Relaxed structures from a DFT study of a free-standing 0.59 nm thick (001) film of TaAs (I41md); 4 atomic layers, unlike faces with the top one Ta-terminated

They can include metastable forms, forms that only their symmetry keeps from distorting, and reference structures, such as a clean host or a free molecule. Many lattices were held, and may come from another functional.

A film (2 As and 2 Ta atoms), relaxed in PBEsol:
4
Lattice="3.4446 0 0 0 3.4446 0 0 0 18.9" pbc="T T F"
As 1.722 0 7.553
Ta 0 1.722 8.562
As 1.722 1.722 10.622
Ta 0 0 11.062

A film (2 As and 2 Ta atoms, net moment 0.5 μB), relaxed in r2SCAN:
4
Lattice="3.4446 0 0 0 3.4446 0 0 0 18.9" pbc="T T F"
As 1.722 0 7.513
Ta 0 1.722 8.556
As 1.722 1.722 10.618
Ta 0 0 11.113
